Relaxed surfaces of BrB3Na4H12 (I-42m)

Miller indices refer to the conventional cell with roughly a = 6.0 Å, c = 11.7 Å. A slab's termination, or an adsorbate's site, needn't be the most stable one. Unless it was free, the lattice is the bulk crystal's, which may come from another functional.

A (100) slab (12 B, 4 Br, 48 H and 16 Na atoms), relaxed in r2SCAN+rVV10:
80
Lattice="5.9674 0 0 0 11.6705 0 0 0 25.2383" pbc="T T F"
H 5.243 2.206 7.327
H 0.725 9.465 7.327
H 0.712 3.584 7.37
H 5.256 8.086 7.37
H 2.292 0.711 7.452
H 3.675 10.959 7.452
B 5.931 2.905 8.058
Br 2.984 5.835 8.076
B 0.037 8.766 8.058
Na 0 0 8.206
B 2.984 0 8.167
Na 2.945 2.881 8.245
Na 0 5.835 8.193
Na 3.022 8.79 8.245
H 5.215 3.626 8.738
H 0.752 8.045 8.738
H 0.619 2.205 8.819
H 5.348 9.465 8.819
H 3.702 0.685 8.885
H 2.265 10.985 8.885
H 3.655 3.609 10.408
H 0.701 5.126 10.405
H 5.266 6.544 10.405
H 2.313 8.061 10.408
H 2.223 2.225 10.464
H 3.744 9.446 10.464
Na 2.984 0 11.13
B 2.964 2.919 11.139
Na 5.943 2.943 11.101
B 0 5.835 11.113
Na 2.984 5.835 11.07
Na 0.025 8.728 11.101
B 3.003 8.752 11.139
Br 0 0 11.167
H 3.684 2.205 11.814
H 5.252 5.143 11.819
H 0.716 6.528 11.819
H 2.283 9.465 11.814
H 2.3 3.634 11.866
H 3.667 8.036 11.866
H 2.268 0.692 13.419
H 5.284 2.201 13.372
H 0.701 3.63 13.424
H 5.267 8.04 13.424
H 0.683 9.469 13.372
H 3.699 10.978 13.419
B 2.984 0 14.126
Na 2.959 2.892 14.137
B 5.948 2.917 14.099
Na 0 5.835 14.108
Br 2.984 5.835 14.072
B 0.019 8.754 14.099
Na 3.008 8.778 14.137
Na 0 0 14.168
H 3.685 0.709 14.833
H 0.671 2.226 14.83
H 5.207 3.61 14.775
H 0.761 8.06 14.775
H 5.297 9.445 14.83
H 2.283 10.962 14.833
H 3.603 3.63 16.42
H 0.718 5.15 16.353
H 5.249 6.521 16.353
H 2.364 8.04 16.42
H 2.231 2.209 16.501
H 3.736 9.461 16.501
Na 2.984 0 17.045
Na 5.929 2.954 16.993
Na 2.984 5.835 17.032
Na 0.039 8.716 16.993
B 0 5.835 17.071
Br 0 0 17.163
B 2.947 2.931 17.181
B 3.02 8.74 17.181
H 5.276 5.124 17.786
H 0.692 6.546 17.786
H 3.695 2.251 17.868
H 2.259 3.63 17.912
H 3.709 8.041 17.912
H 2.272 9.42 17.868

A (001) slab (6 B, 2 Br, 24 H and 8 Na atoms), relaxed in r2SCAN+rVV10 with the first 20 atoms held:
40
Lattice="5.9674 0 0 0 5.9674 0 0 0 24.9762" pbc="T T F"
H 5.259 0.708 10.331
H 0.708 5.259 10.331
B 0 0 11.031
Na 2.984 0 11.031
Na 0 2.984 11.031
Br 2.984 2.984 11.031
H 0.708 0.708 11.731
H 5.259 5.259 11.731
H 3.656 0.734 13.245
H 5.234 2.311 13.245
H 0.734 3.656 13.245
H 2.311 5.234 13.245
Na 0 0 13.918
B 2.984 0 13.948
B 0 2.984 13.948
Na 2.984 2.984 13.979
H 2.25 0.673 14.652
H 0.673 2.25 14.652
H 5.295 3.717 14.652
H 3.717 5.295 14.652
H 3.706 0.678 7.359
H 5.289 2.261 7.359
H 0.678 3.706 7.359
H 2.261 5.289 7.359
B 2.984 0 8.069
B 0 2.984 8.069
Na 2.984 2.984 8.128
Na 0 0 8.18
H 2.308 0.721 8.788
H 0.721 2.308 8.788
H 5.246 3.66 8.788
H 3.66 5.246 8.788
H 3.688 2.28 16.172
H 2.28 3.688 16.172
Na 2.984 0 16.799
Na 0 2.984 16.799
B 2.984 2.984 16.889
Br 0 0 16.955
H 2.279 2.279 17.597
H 3.689 3.689 17.597

A (105) slab (15 B, 5 Br, 60 H and 20 Na atoms), relaxed in r2SCAN+rVV10 with the first 46 atoms held:
100
Lattice="5.9674 0 0 -2.9837 16.0192 0 0 0 28.2189" pbc="T T F"
H -2.25 15.186 11.624
Na 0 4.904 11.757
Br 2.984 4.904 11.757
H 0.708 2.53 11.934
H 0.734 10.642 11.891
H 2.25 13.933 12.114
B 0 11.525 12.301
Na 2.984 11.536 12.33
H 5.259 1.211 12.45
H 2.311 9.173 12.466
H 0.673 12.464 12.689
B 0 2.126 12.844
Na 2.984 2.126 12.844
H 3.656 7.807 13
H 5.259 3.04 13.238
H -0.673 11.098 13.223
Na 0 8.735 13.359
B 2.984 8.746 13.388
H -0.734 6.337 13.575
H 0.708 1.721 13.754
H 3.717 9.628 13.798
Br 0 15.366 13.931
Na 2.984 15.366 13.931
H 0.734 5.084 14.065
H -2.275 12.992 14.108
H 2.25 8.375 14.288
B 0 5.967 14.475
Na 2.984 5.978 14.503
H 2.311 3.615 14.639
H 2.275 11.673 14.624
H 0.673 6.906 14.862
Na 0 12.587 15.018
B 2.984 12.587 15.018
H 3.656 2.249 15.174
H -0.673 5.54 15.397
H 2.275 13.502 15.412
Na 0 3.177 15.533
B 2.984 3.188 15.562
H 5.234 0.78 15.748
H 3.692 12.183 15.928
H 3.717 4.071 15.971
Br 0 9.809 16.105
Na 2.984 9.809 16.105
H -2.25 15.546 16.239
H 3.692 7.435 16.282
H 2.25 2.818 16.461
Br -2.903 15.846 7.393
H 0.745 13.486 7.599
Na 0.066 15.76 7.633
H -0.634 12.156 8.127
B 0.058 13.079 8.524
Na 3.03 13.164 8.58
H -0.667 13.978 8.938
H 2.366 1.448 9.175
H 0.775 12.712 9.444
Br 3.01 10.368 9.517
H 0.719 8.033 9.733
Na 0.024 10.406 9.674
H 3.707 0.071 9.766
Na 0.07 0.874 10.128
B 3.069 1.061 10.097
H -0.695 6.725 10.238
H 2.339 14.663 10.281
H 3.836 1.954 10.415
B 0.012 7.636 10.647
Na 2.989 7.679 10.757
H -2.276 13.339 10.882
H 2.368 0.743 11.048
H -0.695 8.551 11.057
Na 0.02 14.263 11.196
B 3.002 14.281 11.225
H -0.734 11.891 11.403
H 0.71 7.242 11.573
Na 2.974 0.41 16.618
B -0.006 0.409 16.66
H 2.201 6.188 16.799
H -0.706 14.094 16.85
H 0.658 1.345 17.074
Na -0.027 7.146 17.201
B 2.944 7.075 17.184
H 0.665 12.763 17.354
H 2.273 8.044 17.524
H 2.301 16 17.58
Na 2.958 13.653 17.664
B -0.029 13.675 17.776
H 2.237 11.307 17.902
H 3.603 6.653 18.122
H 0.675 14.566 18.219
H 3.702 10.124 18.488
H -0.753 13.269 18.67
Na -0.032 10.913 18.799
H -0.611 8.604 18.898
B 2.907 10.973 18.865
H 3.505 11.928 19.326
H 0.585 7.14 19.551
Na 2.889 8.268 19.697
H 2.183 10.514 19.734
B -0.11 8.095 19.893
H 0.57 8.932 20.472
H -0.988 7.697 20.646

A (103) slab (12 B, 4 Br, 48 H and 16 Na atoms), relaxed in r2SCAN+rVV10 with the first 40 atoms held:
80
Lattice="5.9674 0 0 -2.9837 10.6852 0 0 0 29.6266" pbc="T T F"
H 0.734 0.041 11.705
H 5.259 2.211 12.099
H -0.734 7.459 12.157
B 0 3.187 12.298
Na 2.984 3.187 12.298
H 2.25 9.599 12.44
H -0.708 4.162 12.498
H 0.734 6.332 12.891
B 0 7.28 13.113
Na 2.984 7.296 13.139
H 0.708 2.976 13.272
H 0.673 8.278 13.301
H 2.311 5.011 13.753
Na 0 0.687 13.928
Br 2.984 0.687 13.928
H -0.673 7.049 14.103
H 3.656 3.781 14.554
H -2.275 9.084 14.584
Na 0 4.763 14.717
B 2.984 4.78 14.742
H 3.717 5.728 14.964
H 5.234 2.46 15.415
H 2.275 7.897 15.357
Na 0 8.873 15.557
B 2.984 8.873 15.557
H 2.25 4.6 15.699
H 2.275 9.849 15.757
H 0.734 1.333 16.15
B 0 2.281 16.372
Na 2.984 2.297 16.398
H -2.275 8.662 16.531
H 0.673 3.279 16.56
H 2.311 0.011 17.012
Br 0 6.373 17.187
Na 2.984 6.373 17.187
H 5.295 2.05 17.362
H 3.692 4.085 17.843
H 0.673 9.468 17.813
Na 2.984 10.449 17.975
B 0 10.466 18.001
Br -2.925 10.554 7.414
Na 0.045 10.52 7.664
H 0.719 8.288 8.087
H 2.357 1.795 8.854
H -0.657 7.087 8.869
B 0.028 8.077 9.072
Na 3.005 8.168 9.116
H -0.702 9.037 9.292
H 3.697 0.555 9.698
B 3.062 1.591 9.832
Na 0.063 1.423 9.89
H 3.831 2.527 9.968
H 0.744 7.91 10.05
H 2.334 9.954 10.498
Br 2.97 5.663 10.631
H 2.362 1.467 10.827
Na -0.01 5.744 10.755
H 0.692 3.394 11.308
H -2.28 8.772 11.345
Na 0.012 9.749 11.468
B 2.999 9.763 11.498
H 3.718 0.725 18.236
H 2.2 2.971 18.602
H 2.255 8.214 18.66
B 2.946 3.916 18.8
Na -0.025 3.992 18.803
H 2.277 4.935 18.939
H -0.725 10.303 18.971
H 3.714 7.163 19.467
Na -0.022 7.999 19.603
B 2.927 8.076 19.668
H 3.605 3.689 19.803
H -2.433 9.1 19.926
H -0.608 5.755 20.167
H 2.203 7.809 20.614
Na 2.897 5.593 21.022
H 0.594 4.462 21.107
B -0.103 5.465 21.244
H 0.575 6.407 21.634
H -0.978 5.23 22.066

A (105) slab (15 B, 5 Br, 60 H and 20 Na atoms), relaxed in r2SCAN+rVV10 with the first 38 atoms held:
100
Lattice="5.9674 0 0 -2.9837 16.0192 0 0 0 26.4017" pbc="T T F"
H 3.656 7.807 11.183
H 5.259 3.04 11.421
H -0.673 11.098 11.406
Na 0 8.735 11.542
B 2.984 8.746 11.571
H -0.734 6.337 11.757
H 0.708 1.721 11.937
H 3.717 9.628 11.98
Br 0 15.366 12.114
Na 2.984 15.366 12.114
H 0.734 5.084 12.248
H -2.275 12.992 12.291
H 2.25 8.375 12.47
B 0 5.967 12.657
Na 2.984 5.978 12.686
H 2.311 3.615 12.822
H 2.275 11.673 12.807
H 0.673 6.906 13.045
Na 0 12.587 13.201
B 2.984 12.587 13.201
H 3.656 2.249 13.357
H -0.673 5.54 13.58
H 2.275 13.502 13.595
Na 0 3.177 13.715
B 2.984 3.188 13.744
H 5.234 0.78 13.931
H 3.692 12.183 14.111
H 3.717 4.071 14.154
Br 0 9.809 14.288
Na 2.984 9.809 14.288
H -2.25 15.546 14.421
H 3.692 7.435 14.464
H 2.25 2.818 14.644
B 0 0.41 14.831
Na 2.984 0.421 14.86
H 2.275 6.115 14.981
H -0.673 14.077 14.996
H 0.673 1.349 15.219
H 2.028 1.404 7.516
Br 3.05 10.283 7.717
H 0.381 15.951 7.708
H 0.728 7.932 7.944
Na 0.067 10.167 7.972
B 2.894 0.929 8.239
H 3.758 1.782 8.413
Na -0.032 0.84 8.468
H -0.665 6.632 8.496
H 2.309 14.646 8.462
B 0.04 7.551 8.878
Na 3.005 7.649 8.941
H -2.218 13.398 8.983
H 2.411 0.624 9.323
H -0.675 8.46 9.284
Na 0 14.348 9.435
B 3.003 14.267 9.393
H -0.647 11.851 9.542
H 0.759 7.191 9.799
H -2.308 15.19 9.85
Br 2.974 4.868 9.877
Na -0.004 4.941 10.046
H 0.653 2.489 10.08
H 0.788 10.609 10.15
H 2.291 13.834 10.284
Na 3.032 11.519 10.413
B 0.036 11.503 10.495
H 5.213 1.199 10.688
H 2.311 9.169 10.651
Na 2.984 2.151 10.939
H 0.697 12.446 10.884
B -0.021 2.113 11.032
B 2.964 7.043 15.37
Na -0.003 7.056 15.462
H 0.606 12.657 15.493
H 2.233 7.962 15.713
Na 2.985 13.586 15.823
H 2.325 16 15.767
B 0.004 13.632 15.912
H 2.224 11.317 16.079
H 3.637 6.668 16.321
H 0.791 14.476 16.3
Na 3.004 4.212 16.369
H 3.686 1.96 16.504
Br 0.018 4.353 16.505
H 3.687 10.109 16.611
H -0.715 13.315 16.847
Na -0.056 10.923 16.985
B 2.915 10.967 17.017
H -0.618 8.577 17.074
H 2.314 0.705 17.241
Na 0.04 1.675 17.377
B 3.092 1.613 17.522
H 3.548 11.905 17.467
Na 2.956 8.353 17.913
H 2.206 10.521 17.904
H 2.479 2.571 17.983
H 0.769 7.477 17.997
B -0.143 8.282 18.165
H 3.891 1.205 18.352
H 0.259 9.294 18.719
H -0.995 7.743 18.86

A (100) slab (18 B, 6 Br, 72 H and 24 Na atoms), relaxed in r2SCAN+rVV10 with the first 40 atoms held:
120
Lattice="5.9674 0 0 0 11.6705 0 0 0 31.2057" pbc="T T F"
H 2.275 0.7 13.403
H 5.295 2.214 13.377
H 0.734 3.621 13.438
H 5.234 8.05 13.438
H 0.673 9.456 13.377
H 3.692 10.97 13.403
Na 0 0 14.111
B 2.984 0 14.111
B 0 2.918 14.111
Na 2.984 2.887 14.111
Na 0 5.835 14.111
Br 2.984 5.835 14.111
B 0 8.753 14.111
Na 2.984 8.784 14.111
H 3.692 0.7 14.819
H 0.673 2.214 14.845
H 5.234 3.621 14.784
H 0.734 8.05 14.784
H 5.295 9.456 14.845
H 2.275 10.97 14.819
H 2.25 2.214 16.422
H 3.656 3.621 16.361
H 0.708 5.135 16.386
H 5.259 6.535 16.386
H 2.311 8.05 16.361
H 3.717 9.456 16.422
Br 0 0 17.095
Na 2.984 0 17.095
Na 0 2.949 17.095
B 2.984 2.918 17.095
B 0 5.835 17.095
Na 2.984 5.835 17.095
Na 0 8.722 17.095
B 2.984 8.753 17.095
H 3.717 2.214 17.767
H 2.311 3.621 17.828
H 5.259 5.135 17.803
H 0.708 6.535 17.803
H 3.656 8.05 17.828
H 2.25 9.456 17.767
H 5.245 2.206 7.324
H 0.723 9.464 7.324
H 2.293 0.711 7.447
H 0.714 3.586 7.369
H 5.253 8.085 7.369
H 3.675 10.959 7.447
B 5.933 2.905 8.056
Br 2.984 5.835 8.083
B 0.034 8.765 8.056
Na 0 0 8.199
B 2.984 0 8.162
Na 2.947 2.882 8.243
Na 0 5.835 8.198
Na 3.02 8.789 8.243
H 5.219 3.626 8.738
H 0.749 8.045 8.738
H 0.622 2.205 8.815
H 5.346 9.465 8.815
H 3.701 0.686 8.881
H 2.266 10.984 8.881
H 3.659 3.612 10.405
H 0.701 5.127 10.411
H 5.266 6.543 10.411
H 2.308 8.059 10.405
H 2.226 2.228 10.462
H 3.741 9.443 10.462
Na 2.984 0 11.127
B 2.97 2.921 11.135
Na 5.948 2.945 11.106
B 0 5.835 11.119
Na 2.984 5.835 11.081
Na 0.019 8.726 11.106
B 2.998 8.75 11.135
Br 0 0 11.155
H 3.69 2.206 11.808
H 5.252 5.142 11.827
H 0.715 6.528 11.827
H 2.278 9.465 11.808
H 2.307 3.635 11.864
H 3.66 8.035 11.864
H 5.291 2.2 19.341
H 0.677 9.471 19.341
H 2.268 0.693 19.379
H 0.706 3.63 19.397
H 5.261 8.041 19.397
H 3.699 10.978 19.379
Na 0 0 20.124
B 2.984 0 20.087
Na 2.964 2.891 20.1
B 5.953 2.914 20.07
Na 0 5.835 20.078
Br 2.984 5.835 20.051
B 0.014 8.756 20.07
Na 3.003 8.78 20.1
H 5.21 3.608 20.744
H 0.758 8.063 20.744
H 3.685 0.708 20.795
H 0.676 2.224 20.801
H 5.292 9.447 20.801
H 2.282 10.962 20.795
H 0.717 5.149 22.325
H 5.25 6.521 22.325
H 3.605 3.63 22.391
H 2.362 8.04 22.391
H 2.235 2.21 22.468
H 3.732 9.461 22.468
Na 2.984 0 23.008
Na 5.931 2.953 22.963
B 0 5.835 23.043
Na 2.984 5.835 23.007
Na 0.036 8.717 22.963
Br 0 0 23.123
B 2.949 2.93 23.15
B 3.018 8.741 23.15
H 3.698 2.25 23.837
H 5.276 5.124 23.759
H 0.691 6.546 23.759
H 2.27 9.421 23.837
H 2.261 3.629 23.882
H 3.706 8.042 23.882
